Relaxed structures: In0.9375Al0.0625As0.9375Sb0.0625/In0.6875Al0.3125As on GaSb(001)

Each layer is strained to the substrate's lattice, and an alloy is one quasirandom cell.

A superlattice of the two layers (Al7As47In41Sb), relaxed in r2SCAN:
96
Lattice="8.6394 0 0 0 8.6394 0 0 0 35.5158" pbc="T T T"
In 4.314 0.006 0.832
In 0.006 4.317 0.765
In 4.314 4.317 0.8
In 0.008 0.001 0.872
As 2.155 4.32 2.296
As 6.485 4.322 2.284
As 2.184 8.637 2.37
As 6.457 8.635 2.357
In 2.196 2.186 3.834
In 6.445 2.186 3.823
In 2.185 6.452 3.847
In 6.456 6.452 3.84
As 8.637 2.163 5.264
As 8.638 6.478 5.312
As 4.323 2.263 5.404
As 4.322 6.372 5.41
In 4.321 0 6.815
In 8.638 0.025 6.777
Al 4.321 4.316 6.809
In 8.638 4.296 6.778
As 2.248 4.298 8.19
As 6.392 4.298 8.193
As 2.141 0.022 8.296
As 6.498 0.022 8.298
In 2.092 6.448 9.714
In 6.547 6.447 9.715
In 2.174 2.193 9.8
In 6.465 2.193 9.801
As 0 2.199 11.303
As 4.32 2.175 11.336
As 0 6.442 11.303
Sb 4.32 6.471 11.345
In -0.001 0.004 12.78
In 4.32 0.096 12.92
In 8.639 4.316 12.885
In 4.32 4.23 12.958
As 2.123 0.019 14.353
As 6.516 0.02 14.357
As 2.149 4.303 14.438
As 6.489 4.302 14.442
In 2.15 2.127 15.924
In 6.489 2.127 15.931
In 2.177 6.513 15.888
In 6.461 6.514 15.891
As 4.316 2.041 17.441
As 0.004 2.142 17.423
As 0.001 6.498 17.375
As 4.318 6.597 17.443
In 4.315 4.316 18.823
Al 4.316 0.003 18.859
In 0.005 4.331 18.859
In 0.004 8.628 18.923
As 2.289 -0.001 20.304
As 6.351 0.009 20.287
As 2.172 4.32 20.339
As 6.468 4.31 20.32
In 2.206 2.16 21.84
In 6.434 2.16 21.835
In 2.212 6.479 21.834
In 6.432 6.478 21.79
As 8.621 6.488 23.243
As 8.637 2.152 23.29
As 4.322 2.263 23.422
As 4.345 6.374 23.384
Al 4.339 4.338 24.794
In 8.613 4.34 24.776
In 4.343 8.621 24.785
In 8.612 8.619 24.772
As 2.266 4.423 26.16
As 2.156 8.538 26.228
As 6.48 0 26.322
As 6.366 4.32 26.253
In 2.198 2.171 27.573
Al 6.443 2.164 27.578
Al 2.196 6.473 27.563
Al 6.445 6.475 27.569
As 0 6.452 28.783
As 8.537 2.183 28.882
As 4.322 6.572 28.916
As 4.426 2.069 29.011
In 8.62 8.61 30.314
In 4.342 4.344 30.386
In 8.616 4.346 30.371
Al 4.341 8.618 30.358
As 2.252 8.635 31.713
As 2.153 4.32 31.845
As 6.388 8.613 31.761
As 6.486 4.339 31.899
In 2.171 2.121 33.295
In 6.47 2.118 33.311
In 2.176 6.515 33.3
In 6.465 6.516 33.358
As 0.006 2.118 34.81
As 4.315 2.147 34.822
As 0.016 6.518 34.822
As 4.304 6.495 34.843
